Relaxed surfaces of Co3Ni5 (P2/m)

Miller indices refer to the conventional cell with roughly a = 5.0 Å, b = 3.5 Å, c = 5.5 Å, beta = 116.0°. A slab's termination, or an adsorbate's site, needn't be the most stable one. Unless it was free, the lattice is the bulk crystal's, which may come from another functional.

A (012) slab (15 Co and 25 Ni atoms, net moment 43.7 μB), relaxed in RPBE:
40
Lattice="5.0199 0 0 -2.4385 8.7063 0 0 0 22.262" pbc="T T F"
Ni 2.474 1.45 7.043
Ni -0.025 1.46 7.048
Ni 1.281 7.983 7.049
Co 1.232 3.63 7.075
Ni 3.757 3.644 7.051
Co 0.005 5.797 7.092
Ni 2.522 5.81 7.059
Co -1.224 7.989 7.08
Co 1.227 0.723 9.045
Ni 3.747 0.744 9.101
Co 0.003 2.912 9.061
Ni 2.517 2.905 9.081
Co -1.223 5.092 9.06
Ni 1.282 5.067 9.066
Ni 0.031 7.25 9.076
Ni 2.554 7.267 9.09
Co 0 0 11.131
Ni 2.51 0 11.131
Ni 1.272 2.163 11.102
Co 3.792 2.184 11.148
Ni 0.025 4.348 11.116
Ni 2.557 4.359 11.146
Co -1.211 6.522 11.114
Ni 1.309 6.544 11.16
Ni 0.028 1.439 13.172
Ni 2.551 1.456 13.186
Ni 1.3 3.639 13.196
Co 3.804 3.614 13.202
Ni 0.065 5.802 13.181
Co 2.578 5.794 13.201
Ni -1.165 7.962 13.161
Co 1.354 7.983 13.217
Ni 1.3 0.723 15.213
Co 3.805 0.717 15.182
Ni 0.059 2.896 15.203
Co 2.576 2.909 15.17
Ni -1.176 5.062 15.211
Co 1.349 5.076 15.187
Ni 2.606 7.246 15.214
Ni 0.107 7.257 15.219

A (012) slab with OH added as an adsorbate (30 Co, 1 H, 50 Ni and 1 O atoms, net moment 87.7 μB), relaxed in RPBE with the first 48 atoms held:
82
Lattice="2.5813 8.7063 0 -10.0397 0 0 0 0 22.262" pbc="T T F"
Ni -7.565 1.45 5.793
Ni -2.545 1.45 5.793
Ni -5.044 1.46 5.798
Ni -0.025 1.46 5.798
Co -8.807 3.63 5.825
Ni -6.283 3.644 5.801
Co -3.788 3.63 5.825
Ni -1.263 3.644 5.801
Ni -7.517 5.81 5.809
Co -5.015 5.797 5.842
Ni -2.497 5.81 5.809
Co 0.005 5.797 5.842
Co -6.244 7.989 5.83
Ni -3.738 7.983 5.799
Co -1.224 7.989 5.83
Ni 1.281 7.983 5.799
Co -8.812 0.723 7.795
Co -3.793 0.723 7.795
Ni -7.523 2.905 7.831
Co -5.017 2.912 7.811
Ni -2.503 2.905 7.831
Co 0.003 2.912 7.811
Co -6.243 5.092 7.81
Ni -3.738 5.067 7.816
Co -1.223 5.092 7.81
Ni 1.282 5.067 7.816
Ni -7.486 7.267 7.84
Ni -4.989 7.25 7.826
Ni -2.466 7.267 7.84
Ni 0.031 7.25 7.826
Ni -6.293 0.744 7.851
Ni -1.273 0.744 7.851
Ni -7.53 0 9.881
Co -5.02 0 9.881
Ni -2.51 0 9.881
Co 0 0 9.881
Ni -8.768 2.163 9.852
Co -6.248 2.184 9.898
Ni -3.748 2.163 9.852
Co -1.228 2.184 9.898
Ni -4.995 4.348 9.866
Ni 0.025 4.348 9.866
Ni -7.483 4.359 9.896
Ni -2.463 4.359 9.896
Co -6.231 6.522 9.864
Ni -3.71 6.544 9.91
Co -1.211 6.522 9.864
Ni 1.309 6.544 9.91
Ni -4.989 1.442 11.915
Ni 0.028 1.44 11.916
Ni -7.49 1.46 11.931
Ni -2.469 1.467 11.942
Ni -8.739 3.646 11.94
Co -6.23 3.619 11.941
Co -7.464 5.798 11.941
Ni -4.946 5.8 11.933
Ni -6.185 7.964 11.905
Ni -1.164 7.964 11.903
Ni -3.71 3.646 11.976
Co -1.219 3.609 11.959
Co -2.446 5.792 11.96
Ni 0.047 5.797 11.955
Co -3.669 7.983 11.956
Co 1.355 7.981 11.954
Co -6.241 0.721 13.926
Co -1.202 0.713 13.922
Co -7.463 2.913 13.915
Ni -4.997 2.873 13.934
Ni 0.104 2.876 13.928
Ni -6.195 5.058 13.949
Co 1.37 5.083 13.93
Ni -2.405 7.297 13.938
Ni -8.732 0.716 13.961
Ni -3.72 0.727 13.953
Co -2.426 2.857 13.991
Co -3.716 5.113 14.009
Ni -1.113 5.09 14.017
Ni -7.423 7.248 13.957
Ni -4.915 7.264 13.959
Ni 0.122 7.278 13.958
O -2.43 4.342 15.361
H -2.43 4.345 16.331

A (012) slab with OH added as an adsorbate (30 Co, 1 H, 50 Ni and 1 O atoms, net moment 87.8 μB), relaxed in RPBE with the first 48 atoms held:
82
Lattice="2.5813 8.7063 0 -10.0397 0 0 0 0 22.262" pbc="T T F"
Ni -7.565 1.45 5.793
Ni -2.545 1.45 5.793
Ni -5.044 1.46 5.798
Ni -0.025 1.46 5.798
Co -8.807 3.63 5.825
Ni -6.283 3.644 5.801
Co -3.788 3.63 5.825
Ni -1.263 3.644 5.801
Ni -7.517 5.81 5.809
Co -5.015 5.797 5.842
Ni -2.497 5.81 5.809
Co 0.005 5.797 5.842
Co -6.244 7.989 5.83
Ni -3.738 7.983 5.799
Co -1.224 7.989 5.83
Ni 1.281 7.983 5.799
Co -8.812 0.723 7.795
Co -3.793 0.723 7.795
Ni -7.523 2.905 7.831
Co -5.017 2.912 7.811
Ni -2.503 2.905 7.831
Co 0.003 2.912 7.811
Co -6.243 5.092 7.81
Ni -3.738 5.067 7.816
Co -1.223 5.092 7.81
Ni 1.282 5.067 7.816
Ni -7.486 7.267 7.84
Ni -4.989 7.25 7.826
Ni -2.466 7.267 7.84
Ni 0.031 7.25 7.826
Ni -6.293 0.744 7.851
Ni -1.273 0.744 7.851
Ni -7.53 0 9.881
Co -5.02 0 9.881
Ni -2.51 0 9.881
Co 0 0 9.881
Ni -8.768 2.163 9.852
Co -6.248 2.184 9.898
Ni -3.748 2.163 9.852
Co -1.228 2.184 9.898
Ni -4.995 4.348 9.866
Ni 0.025 4.348 9.866
Ni -7.483 4.359 9.896
Ni -2.463 4.359 9.896
Co -6.231 6.522 9.864
Ni -3.71 6.544 9.91
Co -1.211 6.522 9.864
Ni 1.309 6.544 9.91
Ni -4.983 1.438 11.929
Ni 0.017 1.435 11.93
Ni -7.488 1.46 11.929
Ni -8.739 3.641 11.934
Co -6.236 3.617 11.939
Co -7.463 5.796 11.94
Ni -4.959 5.807 11.926
Co -2.442 5.793 11.942
Ni 0.061 5.805 11.916
Ni -6.187 7.967 11.905
Ni -1.169 7.975 11.925
Ni -2.468 1.459 11.95
Ni -3.709 3.636 11.956
Co -1.221 3.604 11.961
Co -3.668 7.982 11.96
Co 1.344 7.996 11.981
Co -6.24 0.71 13.921
Co -7.464 2.91 13.912
Ni -5.004 2.915 13.928
Ni 0.1 2.923 13.93
Co -3.68 5.086 13.932
Ni -1.174 5.067 13.947
Co 1.357 5.076 13.927
Ni 0.105 7.208 13.947
Ni -8.722 0.724 13.959
Ni -3.77 0.701 14.029
Co -1.137 0.686 14.001
Co -2.47 2.983 13.997
Ni -6.2 5.067 13.954
Ni -7.422 7.242 13.952
Ni -2.428 7.233 13.957
Ni -4.919 7.257 13.966
O -2.442 1.463 15.336
H -2.452 1.45 16.306

A (012) slab with O2H added as an adsorbate (30 Co, 1 H, 50 Ni and 2 O atoms, net moment 88.1 μB), relaxed in RPBE with the first 48 atoms held:
83
Lattice="2.5813 8.7063 0 -10.0397 0 0 0 0 22.262" pbc="T T F"
Ni -7.565 1.45 5.793
Ni -2.545 1.45 5.793
Ni -5.044 1.46 5.798
Ni -0.025 1.46 5.798
Co -8.807 3.63 5.825
Ni -6.283 3.644 5.801
Co -3.788 3.63 5.825
Ni -1.263 3.644 5.801
Ni -7.517 5.81 5.809
Co -5.015 5.797 5.842
Ni -2.497 5.81 5.809
Co 0.005 5.797 5.842
Co -6.244 7.989 5.83
Ni -3.738 7.983 5.799
Co -1.224 7.989 5.83
Ni 1.281 7.983 5.799
Co -8.812 0.723 7.795
Co -3.793 0.723 7.795
Ni -7.523 2.905 7.831
Co -5.017 2.912 7.811
Ni -2.503 2.905 7.831
Co 0.003 2.912 7.811
Co -6.243 5.092 7.81
Ni -3.738 5.067 7.816
Co -1.223 5.092 7.81
Ni 1.282 5.067 7.816
Ni -7.486 7.267 7.84
Ni -4.989 7.25 7.826
Ni -2.466 7.267 7.84
Ni 0.031 7.25 7.826
Ni -6.293 0.744 7.851
Ni -1.273 0.744 7.851
Ni -7.53 0 9.881
Co -5.02 0 9.881
Ni -2.51 0 9.881
Co 0 0 9.881
Ni -8.768 2.163 9.852
Co -6.248 2.184 9.898
Ni -3.748 2.163 9.852
Co -1.228 2.184 9.898
Ni -4.995 4.348 9.866
Ni 0.025 4.348 9.866
Ni -7.483 4.359 9.896
Ni -2.463 4.359 9.896
Co -6.231 6.522 9.864
Ni -3.71 6.544 9.91
Co -1.211 6.522 9.864
Ni 1.309 6.544 9.91
Ni -4.991 1.438 11.94
Ni 0.018 1.435 11.924
Ni -2.472 1.459 11.923
Ni -8.732 3.636 11.936
Co -6.239 3.614 11.949
Co -1.225 3.605 11.948
Co -7.468 5.799 11.931
Ni -4.954 5.803 11.917
Co -2.44 5.786 11.937
Ni 0.06 5.802 11.911
Ni -6.188 7.964 11.899
Ni -1.173 7.97 11.91
Ni -7.48 1.463 11.957
Ni -3.727 3.628 11.977
Co -3.667 7.992 11.966
Co 1.341 7.996 11.976
Ni -8.762 0.699 13.931
Ni 0.095 2.921 13.919
Ni -6.196 5.123 13.926
Co -3.664 5.102 13.924
Ni -1.176 5.066 13.943
Co 1.354 5.078 13.917
Ni -7.435 7.249 13.949
Ni -2.415 7.233 13.943
Ni 0.106 7.198 13.943
Co -6.238 0.649 13.995
Ni -3.718 0.68 14.016
Co -1.157 0.701 14.01
Co -7.496 2.952 13.978
Ni -4.953 2.969 13.996
Co -2.445 2.971 14.003
Ni -4.917 7.259 13.957
O -2.43 1.476 15.135
O -6.227 2.186 15.335
H -6.215 2.231 16.304

A (012) slab with O added as an adsorbate (30 Co, 50 Ni and 1 O atoms, net moment 87.6 μB), relaxed in RPBE with the first 48 atoms held:
81
Lattice="2.5813 8.7063 0 -10.0397 0 0 0 0 22.262" pbc="T T F"
Ni -7.565 1.45 5.793
Ni -2.545 1.45 5.793
Ni -5.044 1.46 5.798
Ni -0.025 1.46 5.798
Co -8.807 3.63 5.825
Ni -6.283 3.644 5.801
Co -3.788 3.63 5.825
Ni -1.263 3.644 5.801
Ni -7.517 5.81 5.809
Co -5.015 5.797 5.842
Ni -2.497 5.81 5.809
Co 0.005 5.797 5.842
Co -6.244 7.989 5.83
Ni -3.738 7.983 5.799
Co -1.224 7.989 5.83
Ni 1.281 7.983 5.799
Co -8.812 0.723 7.795
Co -3.793 0.723 7.795
Ni -7.523 2.905 7.831
Co -5.017 2.912 7.811
Ni -2.503 2.905 7.831
Co 0.003 2.912 7.811
Co -6.243 5.092 7.81
Ni -3.738 5.067 7.816
Co -1.223 5.092 7.81
Ni 1.282 5.067 7.816
Ni -7.486 7.267 7.84
Ni -4.989 7.25 7.826
Ni -2.466 7.267 7.84
Ni 0.031 7.25 7.826
Ni -6.293 0.744 7.851
Ni -1.273 0.744 7.851
Ni -7.53 0 9.881
Co -5.02 0 9.881
Ni -2.51 0 9.881
Co 0 0 9.881
Ni -8.768 2.163 9.852
Co -6.248 2.184 9.898
Ni -3.748 2.163 9.852
Co -1.228 2.184 9.898
Ni -4.995 4.348 9.866
Ni 0.025 4.348 9.866
Ni -7.483 4.359 9.896
Ni -2.463 4.359 9.896
Co -6.231 6.522 9.864
Ni -3.71 6.544 9.91
Co -1.211 6.522 9.864
Ni 1.309 6.544 9.91
Ni -4.989 1.44 11.915
Ni 0.027 1.437 11.917
Ni -7.49 1.459 11.929
Ni -2.47 1.462 11.938
Ni -8.74 3.645 11.939
Co -6.232 3.618 11.941
Co -7.465 5.797 11.944
Ni -4.95 5.8 11.93
Ni 0.049 5.797 11.948
Ni -6.187 7.963 11.905
Ni -1.165 7.962 11.903
Ni -3.712 3.644 11.969
Co -1.216 3.608 11.952
Co -2.443 5.795 11.954
Co -3.671 7.982 11.956
Co 1.354 7.981 11.957
Co -6.242 0.721 13.922
Ni -3.717 0.726 13.947
Co -1.211 0.713 13.92
Co -7.468 2.913 13.911
Ni -4.999 2.871 13.934
Ni 0.101 2.874 13.93
Ni -6.195 5.06 13.945
Co 1.358 5.083 13.926
Ni -2.411 7.3 13.941
Ni -8.734 0.715 13.956
Co -2.43 2.873 14.01
Co -3.704 5.102 14.028
Ni -1.133 5.083 14.045
Ni -7.427 7.245 13.956
Ni -4.917 7.255 13.956
Ni 0.114 7.268 13.955
O -2.453 4.329 15.174

A (012) slab with O added as an adsorbate (30 Co, 50 Ni and 1 O atoms, net moment 87.7 μB), relaxed in RPBE with the first 48 atoms held:
81
Lattice="2.5813 8.7063 0 -10.0397 0 0 0 0 22.262" pbc="T T F"
Ni -7.565 1.45 5.793
Ni -2.545 1.45 5.793
Ni -5.044 1.46 5.798
Ni -0.025 1.46 5.798
Co -8.807 3.63 5.825
Ni -6.283 3.644 5.801
Co -3.788 3.63 5.825
Ni -1.263 3.644 5.801
Ni -7.517 5.81 5.809
Co -5.015 5.797 5.842
Ni -2.497 5.81 5.809
Co 0.005 5.797 5.842
Co -6.244 7.989 5.83
Ni -3.738 7.983 5.799
Co -1.224 7.989 5.83
Ni 1.281 7.983 5.799
Co -8.812 0.723 7.795
Co -3.793 0.723 7.795
Ni -7.523 2.905 7.831
Co -5.017 2.912 7.811
Ni -2.503 2.905 7.831
Co 0.003 2.912 7.811
Co -6.243 5.092 7.81
Ni -3.738 5.067 7.816
Co -1.223 5.092 7.81
Ni 1.282 5.067 7.816
Ni -7.486 7.267 7.84
Ni -4.989 7.25 7.826
Ni -2.466 7.267 7.84
Ni 0.031 7.25 7.826
Ni -6.293 0.744 7.851
Ni -1.273 0.744 7.851
Ni -7.53 0 9.881
Co -5.02 0 9.881
Ni -2.51 0 9.881
Co 0 0 9.881
Ni -8.768 2.163 9.852
Co -6.248 2.184 9.898
Ni -3.748 2.163 9.852
Co -1.228 2.184 9.898
Ni -4.995 4.348 9.866
Ni 0.025 4.348 9.866
Ni -7.483 4.359 9.896
Ni -2.463 4.359 9.896
Co -6.231 6.522 9.864
Ni -3.71 6.544 9.91
Co -1.211 6.522 9.864
Ni 1.309 6.544 9.91
Ni -4.983 1.44 11.928
Ni 0.017 1.434 11.931
Ni -7.49 1.461 11.931
Ni -2.469 1.458 11.926
Ni -8.739 3.642 11.935
Co -6.236 3.617 11.941
Co -7.463 5.799 11.942
Ni -4.958 5.806 11.927
Co -2.443 5.792 11.945
Ni 0.061 5.804 11.917
Ni -6.189 7.967 11.906
Ni -1.17 7.973 11.919
Ni -3.71 3.637 11.959
Co -1.221 3.603 11.959
Co -3.667 7.984 11.96
Co 1.344 7.994 11.98
Co -6.238 0.711 13.92
Co -7.464 2.912 13.91
Ni -5.006 2.918 13.933
Ni 0.101 2.927 13.933
Co -3.68 5.09 13.932
Ni -1.182 5.069 13.945
Co 1.354 5.078 13.925
Ni 0.104 7.205 13.949
Ni -8.726 0.723 13.955
Ni -3.761 0.705 14.046
Co -1.154 0.698 14.012
Co -2.467 2.973 14.009
Ni -6.202 5.069 13.952
Ni -7.423 7.248 13.952
Ni -2.426 7.244 13.954
Ni -4.921 7.261 13.966
O -2.425 1.477 15.128

A (012) slab with O added as an adsorbate (30 Co, 50 Ni and 1 O atoms, net moment 87.5 μB), relaxed in RPBE with the first 48 atoms held:
81
Lattice="2.5813 8.7063 0 -10.0397 0 0 0 0 22.262" pbc="T T F"
Ni -7.565 1.45 5.793
Ni -2.545 1.45 5.793
Ni -5.044 1.46 5.798
Ni -0.025 1.46 5.798
Co -8.807 3.63 5.825
Ni -6.283 3.644 5.801
Co -3.788 3.63 5.825
Ni -1.263 3.644 5.801
Ni -7.517 5.81 5.809
Co -5.015 5.797 5.842
Ni -2.497 5.81 5.809
Co 0.005 5.797 5.842
Co -6.244 7.989 5.83
Ni -3.738 7.983 5.799
Co -1.224 7.989 5.83
Ni 1.281 7.983 5.799
Co -8.812 0.723 7.795
Co -3.793 0.723 7.795
Ni -7.523 2.905 7.831
Co -5.017 2.912 7.811
Ni -2.503 2.905 7.831
Co 0.003 2.912 7.811
Co -6.243 5.092 7.81
Ni -3.738 5.067 7.816
Co -1.223 5.092 7.81
Ni 1.282 5.067 7.816
Ni -7.486 7.267 7.84
Ni -4.989 7.25 7.826
Ni -2.466 7.267 7.84
Ni 0.031 7.25 7.826
Ni -6.293 0.744 7.851
Ni -1.273 0.744 7.851
Ni -7.53 0 9.881
Co -5.02 0 9.881
Ni -2.51 0 9.881
Co 0 0 9.881
Ni -8.768 2.163 9.852
Co -6.248 2.184 9.898
Ni -3.748 2.163 9.852
Co -1.228 2.184 9.898
Ni -4.995 4.348 9.866
Ni 0.025 4.348 9.866
Ni -7.483 4.359 9.896
Ni -2.463 4.359 9.896
Co -6.231 6.522 9.864
Ni -3.71 6.544 9.91
Co -1.211 6.522 9.864
Ni 1.309 6.544 9.91
Ni -4.993 1.444 11.915
Ni 0.024 1.436 11.93
Ni -7.501 1.45 11.95
Ni -2.466 1.451 11.932
Ni -8.735 3.638 11.938
Co -6.233 3.61 11.943
Ni -3.719 3.638 11.943
Co -1.218 3.609 11.943
Ni -4.96 5.803 11.924
Co -2.447 5.795 11.943
Ni 0.061 5.8 11.923
Ni -6.187 7.965 11.917
Ni -1.169 7.968 11.901
Co -7.463 5.807 11.955
Co -3.67 7.986 11.96
Co 1.359 7.983 11.978
Co -6.22 0.717 13.917
Ni -3.724 0.72 13.947
Co -7.455 2.919 13.91
Ni -4.958 2.899 13.948
Co -2.444 2.898 13.908
Ni 0.064 2.95 13.935
Ni -6.196 5.061 13.942
Co -3.671 5.07 13.931
Co 1.35 5.077 13.923
Ni 0.063 7.234 13.944
Co -1.238 0.734 14.023
Ni -1.188 5.063 13.95
Ni -4.868 7.229 13.956
Ni -2.411 7.242 13.953
Ni -8.691 0.756 14.061
Ni -7.432 7.213 14.065
O -10.02 0.043 15.167

A (012) slab (15 Co and 25 Ni atoms, net moment 46.9 μB), relaxed in r2SCAN:
40
Lattice="4.9025 0 0 -2.2644 8.5847 0 0 0 22.0872" pbc="T T F"
Ni -0.083 1.48 7.039
Ni 2.382 1.481 7.04
Ni 3.641 3.625 7.046
Ni 1.304 7.932 7.049
Co 1.192 3.625 7.071
Co 0.022 5.755 7.087
Ni 2.467 5.77 7.056
Co -1.147 7.917 7.069
Co 1.167 0.743 9.007
Ni 3.628 0.755 9.047
Co 0.004 2.9 9.02
Ni 2.459 2.887 9.018
Co -1.163 5.049 9.017
Ni 1.291 5.027 9.028
Ni 0.096 7.178 9.032
Ni 2.552 7.184 9.034
Co 0 0 11.044
Ni 2.451 0 11.044
Ni 1.285 2.139 11.02
Co 3.736 2.15 11.049
Ni 0.088 4.297 11.041
Ni 2.55 4.288 11.046
Co -1.098 6.434 11.038
Ni 1.353 6.446 11.067
Ni -0.99 7.83 13.04
Ni 0.086 1.4 13.054
Ni 2.542 1.406 13.056
Co 3.801 3.536 13.07
Ni 1.347 3.557 13.059
Ni 0.179 5.698 13.069
Co 2.634 5.685 13.067
Co 1.471 7.841 13.08
Ni 1.335 0.653 15.038
Co 3.785 0.668 15.019
Ni 0.172 2.815 15.031
Co 2.617 2.829 15.001
Ni -1.003 4.96 15.041
Co 1.446 4.96 15.017
Ni 0.256 7.104 15.047
Ni 2.721 7.105 15.048

A (012) slab with OH added as an adsorbate (30 Co, 1 H, 50 Ni and 1 O atoms, net moment 93 μB), relaxed in r2SCAN with the first 48 atoms held:
82
Lattice="2.6381 8.5847 0 -9.805 0 0 0 0 22.0872" pbc="T T F"
Ni -7.423 1.481 5.79
Ni -4.985 1.48 5.789
Ni -2.52 1.481 5.79
Ni -0.083 1.48 5.789
Co -8.613 3.625 5.821
Ni -6.164 3.625 5.796
Co -3.71 3.625 5.821
Ni -1.262 3.625 5.796
Ni -7.338 5.77 5.806
Co -4.881 5.755 5.837
Ni -2.436 5.77 5.806
Co 0.022 5.755 5.837
Co -6.05 7.917 5.819
Ni -3.599 7.932 5.799
Co -1.147 7.917 5.819
Ni 1.304 7.932 5.799
Co -8.638 0.743 7.757
Co -3.735 0.743 7.757
Ni -6.176 0.755 7.797
Ni -1.274 0.755 7.797
Ni -7.346 2.887 7.768
Co -4.898 2.9 7.77
Ni -2.443 2.887 7.768
Co 0.004 2.9 7.77
Co -6.066 5.049 7.767
Ni -3.612 5.027 7.778
Co -1.163 5.049 7.767
Ni 1.291 5.027 7.778
Ni -7.253 7.184 7.784
Ni -4.806 7.178 7.782
Ni -2.35 7.184 7.784
Ni 0.096 7.178 7.782
Ni -7.354 0 9.794
Co -4.902 0 9.794
Ni -2.451 0 9.794
Co 0 0 9.794
Ni -8.52 2.139 9.77
Ni -3.617 2.139 9.77
Co -6.069 2.15 9.799
Co -1.167 2.15 9.799
Ni -7.255 4.288 9.796
Ni -4.815 4.297 9.791
Ni -2.352 4.288 9.796
Ni 0.088 4.297 9.791
Co -6 6.434 9.788
Ni -3.549 6.446 9.817
Co -1.098 6.434 9.788
Ni 1.353 6.446 9.817
Ni -7.263 1.407 11.803
Ni -4.815 1.395 11.8
Ni -2.365 1.41 11.81
Ni 0.081 1.396 11.798
Co -5.998 3.537 11.81
Co -1.107 3.528 11.825
Ni -8.46 3.558 11.803
Ni -3.542 3.561 11.846
Co -7.179 5.686 11.81
Ni -4.719 5.689 11.813
Co -2.273 5.681 11.834
Ni 0.162 5.687 11.835
Ni -5.894 7.828 11.78
Co -3.435 7.841 11.822
Ni -0.989 7.827 11.782
Co 1.472 7.834 11.816
Ni -8.468 0.642 13.783
Co -1.112 0.647 13.756
Co -6.029 0.671 13.769
Ni -3.571 0.659 13.778
Co -7.191 2.835 13.75
Ni -4.765 2.793 13.768
Co -2.262 2.76 13.841
Ni 0.205 2.785 13.759
Ni -5.909 4.957 13.781
Co 1.461 4.962 13.764
Ni -7.079 7.103 13.793
Ni -4.648 7.112 13.784
Ni 0.269 7.119 13.786
Ni -2.181 7.151 13.781
Co -3.503 5.001 13.851
Ni -0.952 4.976 13.862
O -2.236 4.232 15.166
H -2.234 4.25 16.127

A (012) slab with OH added as an adsorbate (30 Co, 1 H, 50 Ni and 1 O atoms, net moment 93.1 μB), relaxed in r2SCAN with the first 48 atoms held:
82
Lattice="2.6381 8.5847 0 -9.805 0 0 0 0 22.0872" pbc="T T F"
Ni -7.423 1.481 5.79
Ni -4.985 1.48 5.789
Ni -2.52 1.481 5.79
Ni -0.083 1.48 5.789
Co -8.613 3.625 5.821
Ni -6.164 3.625 5.796
Co -3.71 3.625 5.821
Ni -1.262 3.625 5.796
Ni -7.338 5.77 5.806
Co -4.881 5.755 5.837
Ni -2.436 5.77 5.806
Co 0.022 5.755 5.837
Co -6.05 7.917 5.819
Ni -3.599 7.932 5.799
Co -1.147 7.917 5.819
Ni 1.304 7.932 5.799
Co -8.638 0.743 7.757
Co -3.735 0.743 7.757
Ni -6.176 0.755 7.797
Ni -1.274 0.755 7.797
Ni -7.346 2.887 7.768
Co -4.898 2.9 7.77
Ni -2.443 2.887 7.768
Co 0.004 2.9 7.77
Co -6.066 5.049 7.767
Ni -3.612 5.027 7.778
Co -1.163 5.049 7.767
Ni 1.291 5.027 7.778
Ni -7.253 7.184 7.784
Ni -4.806 7.178 7.782
Ni -2.35 7.184 7.784
Ni 0.096 7.178 7.782
Ni -7.354 0 9.794
Co -4.902 0 9.794
Ni -2.451 0 9.794
Co 0 0 9.794
Ni -8.52 2.139 9.77
Ni -3.617 2.139 9.77
Co -6.069 2.15 9.799
Co -1.167 2.15 9.799
Ni -7.255 4.288 9.796
Ni -4.815 4.297 9.791
Ni -2.352 4.288 9.796
Ni 0.088 4.297 9.791
Co -6 6.434 9.788
Ni -3.549 6.446 9.817
Co -1.098 6.434 9.788
Ni 1.353 6.446 9.817
Ni -7.262 1.411 11.797
Ni -4.811 1.398 11.808
Ni -2.361 1.41 11.814
Ni 0.075 1.394 11.815
Co -6.006 3.541 11.809
Co -1.106 3.52 11.828
Ni -8.457 3.559 11.797
Ni -3.544 3.551 11.823
Co -7.175 5.689 11.806
Ni -4.727 5.701 11.811
Co -2.268 5.684 11.811
Ni 0.174 5.699 11.806
Ni -5.894 7.835 11.783
Co -3.432 7.84 11.823
Ni -0.992 7.843 11.807
Co 1.462 7.857 11.845
Co -7.185 2.83 13.746
Co -1.028 0.636 13.841
Ni -8.443 0.657 13.787
Co -6.018 0.67 13.761
Ni -3.603 0.655 13.847
Ni -4.771 2.844 13.758
Ni 0.208 2.842 13.764
Co -2.308 2.914 13.839
Ni -5.91 4.971 13.786
Co -3.469 4.986 13.773
Ni -1.004 4.959 13.781
Co 1.456 4.962 13.761
Ni -7.078 7.103 13.788
Ni -4.649 7.111 13.792
Ni -2.196 7.094 13.799
Ni 0.259 7.06 13.78
O -2.322 1.4 15.139
H -2.335 1.386 16.101

A (012) slab with OH added as an adsorbate (30 Co, 1 H, 50 Ni and 1 O atoms, net moment 93 μB), relaxed in r2SCAN with the first 48 atoms held:
82
Lattice="2.6381 8.5847 0 -9.805 0 0 0 0 22.0872" pbc="T T F"
Ni -7.423 1.481 5.79
Ni -4.985 1.48 5.789
Ni -2.52 1.481 5.79
Ni -0.083 1.48 5.789
Co -8.613 3.625 5.821
Ni -6.164 3.625 5.796
Co -3.71 3.625 5.821
Ni -1.262 3.625 5.796
Ni -7.338 5.77 5.806
Co -4.881 5.755 5.837
Ni -2.436 5.77 5.806
Co 0.022 5.755 5.837
Co -6.05 7.917 5.819
Ni -3.599 7.932 5.799
Co -1.147 7.917 5.819
Ni 1.304 7.932 5.799
Co -8.638 0.743 7.757
Co -3.735 0.743 7.757
Ni -6.176 0.755 7.797
Ni -1.274 0.755 7.797
Ni -7.346 2.887 7.768
Co -4.898 2.9 7.77
Ni -2.443 2.887 7.768
Co 0.004 2.9 7.77
Co -6.066 5.049 7.767
Ni -3.612 5.027 7.778
Co -1.163 5.049 7.767
Ni 1.291 5.027 7.778
Ni -7.253 7.184 7.784
Ni -4.806 7.178 7.782
Ni -2.35 7.184 7.784
Ni 0.096 7.178 7.782
Ni -7.354 0 9.794
Co -4.902 0 9.794
Ni -2.451 0 9.794
Co 0 0 9.794
Ni -8.52 2.139 9.77
Ni -3.617 2.139 9.77
Co -6.069 2.15 9.799
Co -1.167 2.15 9.799
Ni -7.255 4.288 9.796
Ni -4.815 4.297 9.791
Ni -2.352 4.288 9.796
Ni 0.088 4.297 9.791
Co -6 6.434 9.788
Ni -3.549 6.446 9.817
Co -1.098 6.434 9.788
Ni 1.353 6.446 9.817
Ni -7.28 1.397 11.821
Ni -4.825 1.404 11.791
Ni -2.356 1.404 11.805
Ni 0.077 1.391 11.821
Co -6.005 3.536 11.811
Co -1.104 3.532 11.815
Ni -8.457 3.554 11.799
Ni -3.559 3.556 11.805
Co -7.177 5.702 11.83
Ni -4.733 5.699 11.816
Co -2.276 5.688 11.811
Ni 0.176 5.695 11.811
Ni -5.895 7.84 11.803
Co -3.438 7.845 11.826
Ni -0.995 7.833 11.782
Co 1.476 7.849 11.852
Co -7.186 2.846 13.744
Co -2.289 2.825 13.745
Co -6.003 0.668 13.756
Ni -3.585 0.65 13.775
Ni -4.732 2.812 13.776
Ni 0.167 2.868 13.767
Ni -5.896 4.942 13.782
Co -3.455 4.954 13.763
Ni -1.019 4.962 13.788
Co 1.444 4.959 13.764
Ni -4.613 7.076 13.778
Ni -2.19 7.103 13.796
Ni 0.212 7.087 13.781
Ni -8.405 0.715 13.868
Co -1.175 0.685 13.852
Ni -7.112 7.043 13.868
O -7.047 8.553 15.151
H -7.041 8.563 16.112
